Relaxed surfaces of Ta5Si3 (I4/mcm)

Miller indices refer to the conventional cell with roughly a = 6.5 Å, c = 11.9 Å. A slab's termination, or an adsorbate's site, needn't be the most stable one. Unless it was free, the lattice is the bulk crystal's, which may come from another functional.

A (112) slab with OH added as an adsorbate (1 H, 1 O, 18 Si and 30 Ta atoms), relaxed in r2SCAN with the first 25 atoms held:
50
Lattice="7.5131 0 0 0 9.2324 0 0 0 24.9929" pbc="T T F"
Si 3.247 1.124 6.183
Si 3.247 3.492 6.183
Si 6.991 0.064 6.46
Ta 0.924 2.308 6.505
Si 6.991 4.553 6.46
Ta 5.589 2.308 6.634
Si 3.921 6.924 7.091
Ta 1.871 5.361 7.444
Ta 1.871 8.488 7.444
Ta 6.632 6.924 7.668
Ta 4.708 4.636 8.028
Ta 4.708 9.213 8.028
Ta 2.801 2.308 8.606
Ta 0.011 0.803 8.94
Ta 0.011 3.813 8.94
Si 5.335 2.308 9.064
Ta 3.757 6.924 9.842
Si 2.338 0 9.953
Si 2.338 4.616 9.953
Si 6.095 5.728 9.953
Si 6.095 8.121 9.953
Ta 0.92 6.924 10.064
Si 6.83 2.308 10.897
Ta 4.693 0.784 11.045
Ta 4.693 3.832 11.045
Ta 1.892 2.307 11.328
Ta 0.008 4.622 11.775
Ta 0.008 9.225 11.775
Ta 5.618 6.923 12.241
Ta 2.813 5.421 12.528
Ta 2.813 8.425 12.527
Si 0.716 6.923 12.714
Ta 6.582 2.306 13.474
Si 1.426 1.1 13.617
Si 1.426 3.513 13.617
Si 5.123 4.63 13.563
Si 5.123 9.216 13.564
Ta 3.732 2.307 13.755
Ta 7.449 5.347 14.59
Ta 7.449 8.497 14.589
Ta 4.729 6.922 14.903
Si 2.058 6.922 15.002
Ta 2.918 0.055 15.381
Ta 2.916 4.556 15.382
Ta 0.871 2.307 15.834
Ta 5.612 0.9 15.916
Ta 5.611 3.712 15.914
Si 3.422 2.305 16.563
O 6.727 2.31 17.227
H 6.718 2.315 18.191

A (112) slab with OH added as an adsorbate (1 H, 1 O, 18 Si and 30 Ta atoms), relaxed in r2SCAN with the first 25 atoms held:
50
Lattice="7.5131 0 0 0 9.2324 0 0 0 24.9929" pbc="T T F"
Si 3.247 1.124 6.183
Si 3.247 3.492 6.183
Si 6.991 0.064 6.46
Ta 0.924 2.308 6.505
Si 6.991 4.553 6.46
Ta 5.589 2.308 6.634
Si 3.921 6.924 7.091
Ta 1.871 5.361 7.444
Ta 1.871 8.488 7.444
Ta 6.632 6.924 7.668
Ta 4.708 4.636 8.028
Ta 4.708 9.213 8.028
Ta 2.801 2.308 8.606
Ta 0.011 0.803 8.94
Ta 0.011 3.813 8.94
Si 5.335 2.308 9.064
Ta 3.757 6.924 9.842
Si 2.338 0 9.953
Si 2.338 4.616 9.953
Si 6.095 5.728 9.953
Si 6.095 8.121 9.953
Ta 0.92 6.924 10.064
Si 6.83 2.308 10.897
Ta 4.693 0.784 11.045
Ta 4.693 3.832 11.045
Ta 1.894 2.303 11.327
Ta 0.015 4.624 11.771
Ta 0.016 9.223 11.771
Ta 5.615 6.93 12.241
Ta 2.824 5.422 12.539
Ta 2.817 8.429 12.539
Si 0.713 6.922 12.708
Ta 6.58 2.3 13.46
Si 1.418 1.097 13.637
Si 1.437 3.494 13.603
Si 5.152 4.63 13.557
Si 5.128 9.221 13.563
Ta 3.734 2.308 13.762
Ta 7.5 5.308 14.584
Ta 7.427 8.486 14.593
Si 2.043 6.936 14.942
Ta 4.719 6.944 14.962
Ta 2.92 0.046 15.385
Ta 2.896 4.549 15.402
Ta 0.782 2.345 15.817
Ta 5.65 0.956 15.915
Ta 5.633 3.689 15.929
Si 3.426 2.268 16.565
O 4.493 5.501 16.644
H 4.225 5.8 17.519

A (112) slab with Si4Ta2 beyond the crystal's formula (22 Si and 32 Ta atoms), relaxed in r2SCAN:
54
Lattice="7.5131 0 0 0 9.2324 0 0 0 26.048" pbc="T T F"
Si 1.431 1.125 7.44
Si 1.431 3.491 7.44
Si 5.191 0.07 7.718
Si 5.191 4.546 7.718
Ta 3.751 2.308 7.777
Ta 6.599 2.308 7.89
Si 0.75 6.924 8.301
Ta 2.801 5.365 8.702
Ta 2.801 8.483 8.702
Ta 5.557 6.924 8.888
Ta 7.478 4.63 9.266
Ta 7.478 9.219 9.266
Ta 1.86 2.308 9.874
Ta 4.647 0.811 10.206
Ta 4.647 3.805 10.206
Si 6.842 2.308 10.328
Ta 0.913 6.924 11.019
Si 2.301 0.001 11.203
Si 2.301 4.616 11.203
Si 6.102 5.728 11.159
Si 6.102 8.12 11.159
Ta 3.743 6.924 11.276
Si 5.369 2.308 12.199
Ta 7.489 0.771 12.298
Ta 7.489 3.845 12.298
Ta 2.787 2.308 12.586
Ta 4.677 0 13.024
Ta 4.677 4.616 13.024
Ta 6.566 6.924 13.462
Ta 1.864 5.387 13.75
Si 3.984 6.924 13.849
Ta 1.864 8.461 13.75
Si 7.052 -0.001 14.845
Ta 5.61 2.308 14.772
Si 7.052 4.617 14.845
Si 3.252 1.112 14.889
Si 3.252 3.504 14.889
Ta 0.927 2.308 15.029
Si 2.511 6.924 15.72
Ta 4.706 5.427 15.842
Ta 4.706 8.422 15.842
Ta 7.494 6.924 16.174
Ta 1.876 0.014 16.782
Ta 1.876 4.602 16.782
Ta 3.797 2.308 17.16
Ta 6.552 0.749 17.346
Ta 6.552 3.867 17.346
Si 1.091 2.308 17.747
Ta 2.754 6.924 18.158
Si 4.163 4.686 18.33
Ta 5.602 6.924 18.271
Si 4.163 9.162 18.33
Si 0.409 5.742 18.608
Si 0.409 8.107 18.608

A (112) slab with Si10Ta4 beyond the crystal's formula (46 Si and 64 Ta atoms), relaxed in r2SCAN:
110
Lattice="9.2324 0 0 0 15.0262 0 0 0 27.7146" pbc="T T F"
Si 6.924 10.855 7.692
Si 1.123 6.086 8.277
Si 3.493 6.086 8.277
Si 1.122 13.598 8.251
Si 3.495 13.598 8.251
Si 0.076 2.327 8.548
Si 4.54 2.327 8.548
Si 0.032 9.841 8.507
Si 4.584 9.841 8.507
Ta 2.308 3.768 8.595
Ta 2.308 11.273 8.604
Ta 2.308 0.916 8.717
Ta 2.308 8.426 8.7
Si 6.924 6.731 9.159
Si 6.924 14.37 9.158
Ta 5.352 4.704 9.536
Ta 8.497 4.704 9.536
Ta 5.408 12.275 9.493
Ta 8.441 12.275 9.493
Ta 6.924 1.978 9.73
Ta 6.924 9.348 9.786
Ta 4.626 0.038 10.1
Ta 9.223 0.038 10.1
Ta 4.632 7.537 10.119
Ta 9.217 7.537 10.119
Ta 2.308 5.651 10.708
Ta 2.308 13.169 10.693
Ta 0.813 2.861 11.042
Ta 3.804 2.861 11.042
Ta 0.78 10.373 10.993
Ta 3.836 10.373 10.993
Si 2.308 8.192 11.15
Si 2.308 0.67 11.156
Ta 6.924 6.59 11.873
Ta 6.924 14.122 11.858
Si 5.729 1.415 11.994
Si 8.119 1.415 11.994
Si 0.003 5.205 12.045
Si 4.613 5.205 12.045
Si 5.721 8.91 12.03
Si 8.127 8.91 12.03
Si 4.625 12.72 12.01
Si 9.224 12.72 12.01
Ta 6.924 3.766 12.116
Ta 6.924 11.268 12.122
Si 2.308 2.135 13.032
Si 2.308 9.67 13.006
Ta 0.767 0.017 13.119
Ta 3.849 0.017 13.119
Ta 0.776 7.54 13.139
Ta 3.84 7.54 13.139
Ta 2.308 4.719 13.418
Ta 2.308 12.248 13.395
Ta 0 2.836 13.857
Ta 4.616 2.836 13.857
Ta 0 10.349 13.857
Ta 4.616 10.349 13.857
Ta 6.924 0.953 14.296
Ta 6.924 8.45 14.32
Ta 5.384 5.655 14.595
Ta 8.465 5.655 14.595
Ta 5.392 13.159 14.575
Ta 8.456 13.159 14.575
Si 6.924 3.538 14.682
Si 6.924 11.028 14.708
Ta 2.308 1.907 15.599
Ta 2.308 9.431 15.593
Si 4.62 0.468 15.669
Si 9.229 0.468 15.669
Si 1.113 4.258 15.721
Si 3.503 4.258 15.721
Si 0.009 7.978 15.704
Si 4.608 7.978 15.704
Si 1.105 11.788 15.684
Si 3.511 11.788 15.684
Ta 2.308 14.109 15.841
Ta 2.308 6.576 15.857
Si 6.924 5.002 16.558
Si 6.924 12.507 16.565
Ta 5.429 2.811 16.673
Ta 8.42 2.811 16.673
Ta 5.396 10.325 16.722
Ta 8.453 10.325 16.722
Ta 6.924 0.022 17.007
Ta 6.924 7.53 17.022
Ta 0.01 5.635 17.615
Ta 4.607 5.635 17.615
Ta 0.015 13.162 17.596
Ta 4.601 13.162 17.596
Ta 2.308 11.351 17.928
Ta 2.308 3.694 17.985
Ta 0.735 0.968 18.178
Ta 3.881 0.968 18.178
Ta 0.792 8.424 18.222
Ta 3.824 8.424 18.222
Si 2.308 6.329 18.556
Si 2.308 13.968 18.555
Ta 6.924 4.757 18.998
Ta 6.924 12.273 19.015
Ta 6.924 1.904 19.119
Ta 6.924 9.426 19.11
Si 4.692 3.346 19.166
Si 9.157 3.346 19.166
Si 4.649 10.857 19.207
Si 9.2 10.857 19.207
Si 5.739 14.613 19.438
Si 8.11 14.613 19.438
Si 5.738 7.1 19.464
Si 8.111 7.1 19.464
Si 2.308 9.844 20.023

A (112) slab with Si10Ta2 beyond the crystal's formula (46 Si and 62 Ta atoms), relaxed in r2SCAN:
108
Lattice="9.2324 0 0 0 15.0262 0 0 0 26.048" pbc="T T F"
Si 1.096 5.959 7.424
Si 3.521 5.959 7.424
Si 1.138 13.628 7.438
Si 3.478 13.628 7.438
Si 0.032 2.362 7.726
Si 4.585 2.362 7.726
Si 0.09 9.814 7.715
Si 4.527 9.814 7.715
Ta 2.308 11.272 7.77
Ta 2.308 1.068 7.876
Ta 2.308 8.326 7.863
Si 2.308 3.694 8.079
Si 6.924 6.786 8.312
Si 6.924 14.279 8.295
Ta 5.423 4.721 8.744
Ta 8.426 4.721 8.744
Ta 5.348 12.233 8.678
Ta 8.501 12.233 8.678
Ta 6.924 1.959 8.911
Ta 6.924 9.466 8.888
Ta 4.629 0.057 9.261
Ta 9.22 0.057 9.261
Ta 0.001 7.523 9.275
Ta 4.615 7.523 9.275
Ta 2.308 5.621 9.896
Ta 2.308 13.179 9.861
Ta 0.787 2.861 10.217
Ta 3.829 2.861 10.217
Ta 0.815 10.37 10.203
Ta 3.801 10.37 10.203
Si 2.308 0.678 10.312
Si 2.308 8.17 10.321
Ta 6.924 6.6 11.042
Ta 6.924 14.11 11.003
Si 5.73 1.402 11.169
Si 8.118 1.402 11.169
Si 4.622 5.209 11.22
Si 9.227 5.209 11.22
Si 5.727 8.921 11.157
Si 8.122 8.921 11.157
Si 0 12.721 11.19
Si 4.617 12.721 11.19
Ta 6.924 3.766 11.286
Ta 6.924 11.276 11.265
Si 2.308 2.143 12.191
Si 2.308 9.651 12.202
Ta 0.772 0.019 12.287
Ta 3.844 0.019 12.287
Ta 0.772 7.537 12.304
Ta 3.844 7.537 12.304
Ta 2.308 4.728 12.586
Ta 2.308 12.238 12.58
Ta 0 2.836 13.024
Ta 4.616 2.836 13.024
Ta 0 10.349 13.024
Ta 4.616 10.349 13.024
Ta 6.924 0.945 13.462
Ta 6.924 8.461 13.468
Ta 5.388 13.161 13.744
Ta 8.46 13.161 13.744
Ta 5.389 5.654 13.761
Ta 8.46 5.654 13.761
Si 6.924 11.048 13.846
Si 6.924 3.529 13.857
Si 0.005 0.464 14.828
Si 4.611 0.464 14.828
Ta 2.308 1.907 14.762
Ta 2.308 9.423 14.783
Si 1.114 4.271 14.879
Si 3.502 4.271 14.879
Si 0 7.977 14.858
Si 4.616 7.977 14.858
Si 1.111 11.777 14.891
Si 3.506 11.777 14.891
Ta 2.308 6.589 15.045
Ta 2.308 14.098 15.006
Si 6.924 4.994 15.736
Si 6.924 12.529 15.727
Ta 5.403 2.812 15.831
Ta 8.446 2.812 15.831
Ta 5.431 10.329 15.845
Ta 8.417 10.329 15.845
Ta 6.924 0.052 16.152
Ta 6.924 7.519 16.187
Ta 0.013 5.616 16.787
Ta 4.603 5.616 16.787
Ta 4.618 13.176 16.773
Ta 9.231 13.176 16.773
Ta 2.308 3.714 17.137
Ta 2.308 11.233 17.16
Ta 0.807 0.952 17.304
Ta 3.809 0.952 17.304
Ta 0.731 8.465 17.37
Ta 3.885 8.465 17.37
Si 2.308 13.913 17.736
Si 2.308 6.419 17.753
Si 6.924 1.978 17.969
Ta 6.924 4.605 18.172
Ta 6.924 12.372 18.185
Si 4.648 3.31 18.322
Si 9.201 3.31 18.322
Ta 6.924 9.427 18.278
Si 4.706 10.884 18.333
Si 9.143 10.884 18.333
Si 5.754 7.071 18.61
Si 8.094 7.071 18.61
Si 5.712 14.74 18.624
Si 8.137 14.74 18.624

A (112) slab with Si6Ta2 beyond the crystal's formula (24 Si and 32 Ta atoms), relaxed in r2SCAN:
56
Lattice="7.5131 0 0 0 9.2324 0 0 0 27.7146" pbc="T T F"
Si 4.156 6.924 7.687
Si 1.423 1.121 8.26
Si 1.423 3.495 8.26
Si 5.179 0.037 8.508
Si 5.179 4.58 8.508
Ta 3.746 2.308 8.597
Ta 6.594 2.308 8.694
Si 0.694 6.924 9.184
Ta 2.758 5.395 9.498
Ta 2.758 8.454 9.498
Ta 5.649 6.924 9.795
Ta 7.482 4.629 10.116
Ta 7.482 9.22 10.116
Ta 1.853 2.308 10.699
Ta 4.654 0.781 10.997
Ta 4.654 3.835 10.997
Si 6.831 2.308 11.145
Ta 0.914 6.924 11.877
Si 2.309 4.62 12.021
Si 6.112 5.722 12.032
Si 6.112 8.127 12.032
Si 2.309 9.229 12.021
Ta 3.758 6.924 12.129
Si 5.361 2.308 13.007
Ta 7.491 0.776 13.128
Ta 7.491 3.841 13.128
Ta 2.786 2.308 13.394
Ta 4.677 0 13.857
Ta 4.677 4.616 13.857
Ta 6.568 6.924 14.321
Ta 1.862 5.392 14.586
Ta 1.862 8.457 14.586
Si 3.993 6.924 14.708
Ta 5.595 2.308 15.585
Si 7.044 0.004 15.694
Si 3.241 1.106 15.682
Si 3.241 3.51 15.682
Si 7.044 4.612 15.694
Ta 0.927 2.308 15.838
Si 2.522 6.924 16.57
Ta 4.699 5.397 16.717
Ta 4.699 8.451 16.717
Ta 7.501 6.924 17.016
Ta 1.872 0.013 17.598
Ta 1.872 4.603 17.598
Ta 3.705 2.308 17.919
Ta 6.596 0.778 18.217
Ta 6.596 3.838 18.217
Si 1.146 2.308 18.53
Ta 2.759 6.924 19.021
Ta 5.607 6.924 19.117
Si 4.174 4.653 19.206
Si 4.174 9.196 19.206
Si 0.417 5.737 19.454
Si 0.417 8.111 19.454
Si 5.197 2.308 20.028

A (112) slab with Si5Ta beyond the crystal's formula (44 Si and 66 Ta atoms), relaxed in r2SCAN:
110
Lattice="9.2324 0 0 0 15.0262 0 0 0 28.0095" pbc="T T F"
Ta 0.642 3.012 7.783
Si 8.097 1.369 8.27
Si 5.705 1.415 8.404
Si 5.732 8.925 8.415
Si 8.104 8.904 8.415
Si 9.151 5.236 8.606
Si 4.669 5.13 8.699
Si 4.673 12.649 8.704
Si 9.149 12.684 8.693
Ta 6.94 3.734 8.842
Ta 6.872 6.604 8.794
Ta 6.886 14.104 8.757
Ta 6.92 11.261 8.873
Si 2.383 2.048 9.215
Si 2.307 9.609 9.276
Ta 0.734 0.036 9.659
Ta 3.894 0.006 9.689
Ta 3.857 7.548 9.676
Ta 0.769 7.577 9.722
Ta 2.295 4.799 9.824
Ta 2.298 12.311 9.875
Ta 0.01 10.381 10.25
Ta 9.23 2.816 10.341
Ta 4.616 2.859 10.293
Ta 4.599 10.377 10.257
Ta 6.93 0.971 10.812
Ta 6.922 8.494 10.852
Ta 5.408 5.699 11.19
Ta 8.422 5.694 11.154
Ta 5.427 13.209 11.189
Ta 8.423 13.208 11.188
Si 6.915 3.51 11.303
Si 6.925 11.017 11.311
Ta 2.321 1.919 11.971
Ta 2.304 9.435 12.004
Si 3.498 4.249 12.144
Si 1.116 4.256 12.14
Si 1.11 11.757 12.143
Si 3.499 11.756 12.145
Si 0.004 0.53 12.173
Si 4.628 0.535 12.182
Si 4.616 8.05 12.178
Si 9.223 8.042 12.19
Ta 2.303 6.608 12.258
Ta 2.309 14.11 12.264
Si 6.927 4.987 13.173
Si 6.924 12.489 13.181
Ta 5.386 2.864 13.283
Ta 8.451 2.858 13.289
Ta 5.383 10.374 13.277
Ta 8.462 10.374 13.28
Ta 6.931 0.049 13.558
Ta 6.925 7.568 13.57
Ta 0 5.673 14.005
Ta 4.616 5.673 14.005
Ta 0 13.186 14.005
Ta 4.616 13.186 14.005
Ta 2.307 3.777 14.44
Ta 2.301 11.296 14.452
Ta 0.77 0.972 14.729
Ta 3.85 0.971 14.732
Ta 0.781 8.488 14.721
Ta 3.846 8.481 14.726
Si 2.305 6.359 14.836
Si 2.308 13.882 14.829
Ta 6.923 12.262 15.746
Si 0.009 3.303 15.819
Si 4.617 3.296 15.832
Ta 6.93 4.738 15.751
Si 4.605 10.811 15.827
Si 9.228 10.816 15.837
Si 5.734 7.096 15.865
Si 8.117 7.09 15.869
Si 5.733 14.615 15.865
Si 8.123 14.614 15.866
Ta 6.928 1.91 16.005
Ta 6.912 9.426 16.038
Si 2.308 0.328 16.699
Si 2.317 7.835 16.707
Ta 3.824 5.646 16.819
Ta 0.81 13.164 16.822
Ta 3.806 13.163 16.82
Ta 0.81 5.651 16.855
Ta 2.311 2.851 17.157
Ta 2.303 10.375 17.198
Ta 0.003 8.529 17.669
Ta 4.616 8.486 17.717
Ta 4.633 0.968 17.752
Ta 9.223 0.964 17.76
Ta 6.934 14.061 18.135
Ta 6.938 6.547 18.186
Ta 5.375 3.798 18.334
Ta 8.463 3.769 18.288
Ta 5.339 11.34 18.32
Ta 8.498 11.309 18.35
Si 6.925 1.736 18.733
Si 6.849 9.297 18.794
Ta 2.312 0.084 19.137
Ta 2.36 4.741 19.215
Ta 2.293 7.611 19.167
Si 4.563 6.216 19.31
Ta 2.346 12.268 19.253
Si 0.083 13.687 19.317
Si 4.56 13.723 19.305
Si 0.081 6.109 19.404
Si 1.128 2.441 19.594
Si 3.5 2.42 19.594
Si 3.527 9.931 19.606
Si 1.136 9.976 19.739
Ta 8.591 8.334 20.226

A (112) slab with Si12Ta4 beyond the crystal's formula (48 Si and 64 Ta atoms), relaxed in r2SCAN:
112
Lattice="7.5131 0 0 0 18.4649 0 0 0 31.222" pbc="T T F"
Si 3.219 4.476 8.735
Si 3.865 6.693 9.402
Si 1.435 1.133 10.006
Si 1.383 3.534 9.971
Si 1.437 10.362 9.997
Si 1.446 12.727 10.027
Si 5.198 0.062 10.286
Ta 3.778 2.304 10.306
Si 5.148 4.576 10.292
Si 5.224 9.34 10.309
Si 5.199 13.783 10.307
Ta 3.769 11.539 10.361
Ta 6.608 2.298 10.471
Ta 6.617 11.549 10.481
Si 0.684 6.924 10.927
Si 0.756 16.161 10.887
Ta 2.787 8.442 11.171
Ta 2.81 14.598 11.285
Ta 2.805 17.719 11.276
Ta 2.711 5.349 11.371
Ta 5.592 6.919 11.484
Ta 5.562 16.161 11.473
Ta 7.476 4.632 11.885
Ta 7.495 9.224 11.854
Ta 7.489 13.864 11.857
Ta 7.485 18.462 11.855
Ta 1.871 2.316 12.437
Ta 1.864 11.543 12.458
Ta 4.64 0.819 12.775
Ta 4.653 3.827 12.783
Ta 4.661 10.028 12.787
Ta 4.654 13.032 12.793
Si 6.845 2.311 12.91
Si 6.848 11.541 12.919
Ta 0.913 6.917 13.628
Ta 0.914 16.16 13.606
Si 2.309 9.22 13.745
Si 6.104 14.962 13.748
Si 6.101 17.358 13.74
Si 2.299 0.003 13.779
Si 2.312 4.608 13.83
Si 6.097 5.741 13.764
Si 6.11 8.127 13.763
Si 2.308 13.849 13.789
Ta 3.748 6.925 13.887
Ta 3.749 16.161 13.859
Si 5.366 2.308 14.771
Si 5.371 11.536 14.787
Ta 7.486 0.773 14.88
Ta 7.483 3.849 14.878
Ta 7.502 10.005 14.887
Ta 7.493 13.08 14.884
Ta 2.788 2.302 15.157
Ta 2.784 11.528 15.171
Ta 4.677 -0.001 15.604
Ta 4.677 4.616 15.611
Ta 4.676 9.233 15.618
Ta 4.677 13.849 15.611
Ta 6.565 6.93 16.065
Ta 6.57 16.17 16.052
Ta 1.87 5.384 16.344
Ta 1.868 8.459 16.342
Ta 1.86 14.618 16.338
Ta 1.852 17.692 16.335
Si 3.982 16.161 16.435
Si 3.988 6.925 16.451
Ta 5.605 2.308 17.335
Si 7.042 4.625 17.392
Si 7.055 9.229 17.443
Ta 5.605 11.537 17.363
Si 7.046 13.848 17.433
Si 7.044 0.012 17.477
Si 3.244 1.106 17.459
Si 3.256 3.491 17.458
Si 3.252 10.339 17.482
Si 3.25 12.735 17.474
Ta 0.927 2.315 17.594
Ta 0.927 11.537 17.616
Si 2.509 6.921 18.312
Si 2.505 16.156 18.303
Ta 4.7 5.406 18.439
Ta 4.713 8.414 18.447
Ta 4.7 14.666 18.429
Ta 4.693 17.67 18.435
Ta 7.483 6.917 18.785
Ta 7.49 16.155 18.764
Ta 1.877 4.601 19.337
Ta 1.859 0.009 19.368
Ta 1.868 9.235 19.367
Ta 1.864 13.834 19.366
Ta 3.761 2.313 19.738
Ta 3.792 11.536 19.749
Ta 6.642 3.884 19.851
Ta 6.548 9.978 19.946
Ta 6.543 13.099 19.937
Ta 6.567 0.791 20.051
Si 1.156 2.309 20.295
Si 1.084 11.536 20.335
Ta 2.736 16.148 20.741
Ta 2.745 6.934 20.751
Si 4.206 4.657 20.93
Ta 5.575 6.929 20.916
Si 4.155 9.17 20.936
Si 4.154 13.914 20.915
Ta 5.585 16.159 20.861
Si 4.129 18.357 20.913
Si 0.405 8.1 21.216
Si 0.394 14.97 21.195
Si 0.403 17.335 21.225
Si 0.458 5.699 21.251
Si 5.489 2.539 21.82
Si 6.134 4.756 22.487

A (112) slab with Si6Ta4 beyond the crystal's formula (42 Si and 64 Ta atoms), relaxed in r2SCAN:
106
Lattice="9.2324 0 0 0 15.0262 0 0 0 26.048" pbc="T T F"
Si 1.186 6.101 7.435
Si 1.13 13.599 7.433
Si 3.488 13.603 7.439
Si 0.059 2.356 7.721
Si 4.536 2.404 7.686
Si 0.075 9.817 7.718
Si 4.539 9.759 7.722
Ta 2.258 3.804 7.776
Ta 2.31 11.264 7.796
Ta 2.302 0.956 7.892
Ta 2.276 8.409 7.872
Si 6.9 6.772 8.291
Si 6.917 14.274 8.289
Ta 8.501 4.74 8.714
Ta 5.355 12.214 8.69
Ta 8.484 12.225 8.693
Ta 5.462 4.691 8.804
Ta 6.909 1.98 8.884
Ta 6.921 9.488 8.894
Ta 4.629 0.054 9.249
Ta 9.218 0.041 9.255
Ta 4.622 7.494 9.297
Ta 9.21 7.543 9.272
Ta 2.324 5.643 9.856
Ta 2.306 13.174 9.871
Ta 0.814 2.878 10.201
Ta 3.816 2.879 10.202
Ta 0.802 10.38 10.21
Ta 3.802 10.377 10.204
Si 2.31 0.678 10.32
Si 2.31 8.176 10.316
Ta 6.925 6.599 11.026
Ta 6.921 14.115 11.006
Si 5.728 1.41 11.16
Si 8.12 1.415 11.153
Si 0.009 5.22 11.201
Si 4.612 5.216 11.224
Si 5.724 8.918 11.157
Si 8.123 8.919 11.162
Si 4.616 12.722 11.194
Si 9.23 12.725 11.197
Ta 6.922 3.776 11.286
Ta 6.924 11.274 11.274
Si 2.31 2.149 12.191
Si 2.307 9.654 12.194
Ta 0.771 0.024 12.29
Ta 3.845 0.023 12.292
Ta 0.772 7.538 12.307
Ta 3.842 7.542 12.308
Ta 2.307 4.735 12.582
Ta 2.308 12.241 12.583
Ta 0 2.836 13.024
Ta 4.616 2.836 13.024
Ta 0 10.349 13.024
Ta 4.616 10.349 13.024
Ta 6.926 0.938 13.466
Ta 6.925 8.458 13.465
Ta 5.39 13.157 13.74
Ta 8.46 13.161 13.741
Ta 5.388 5.649 13.756
Ta 8.461 5.649 13.758
Si 6.922 3.524 13.857
Si 6.925 11.045 13.854
Si 4.621 0.457 14.824
Si 9.223 0.453 14.847
Ta 2.311 1.897 14.762
Ta 2.308 9.425 14.774
Si 1.113 4.258 14.895
Si 3.505 4.263 14.888
Si 0.003 7.974 14.851
Si 4.617 7.976 14.854
Si 1.109 11.78 14.886
Si 3.508 11.781 14.891
Ta 2.311 6.583 15.042
Ta 2.307 14.099 15.022
Si 6.922 4.995 15.728
Si 6.923 12.523 15.732
Ta 5.416 2.794 15.846
Ta 8.419 2.795 15.847
Ta 5.431 10.322 15.844
Ta 8.431 10.319 15.837
Ta 6.908 0.029 16.192
Ta 6.927 7.524 16.177
Ta 0.015 5.632 16.793
Ta 4.603 5.619 16.799
Ta 0.022 13.156 16.776
Ta 4.61 13.205 16.751
Ta 3.771 0.982 17.244
Ta 2.323 3.693 17.164
Ta 2.311 11.211 17.154
Ta 0.732 0.933 17.334
Ta 0.748 8.473 17.355
Ta 3.877 8.484 17.358
Si 2.315 6.425 17.759
Si 2.333 13.927 17.757
Ta 6.93 4.717 18.156
Ta 6.957 12.29 18.176
Ta 6.974 1.869 18.272
Si 9.173 3.317 18.327
Ta 6.922 9.435 18.252
Si 4.694 10.94 18.326
Si 9.157 10.882 18.33
Si 4.696 3.268 18.362
Si 5.744 7.096 18.609
Si 8.102 7.1 18.615
Si 8.046 14.597 18.613
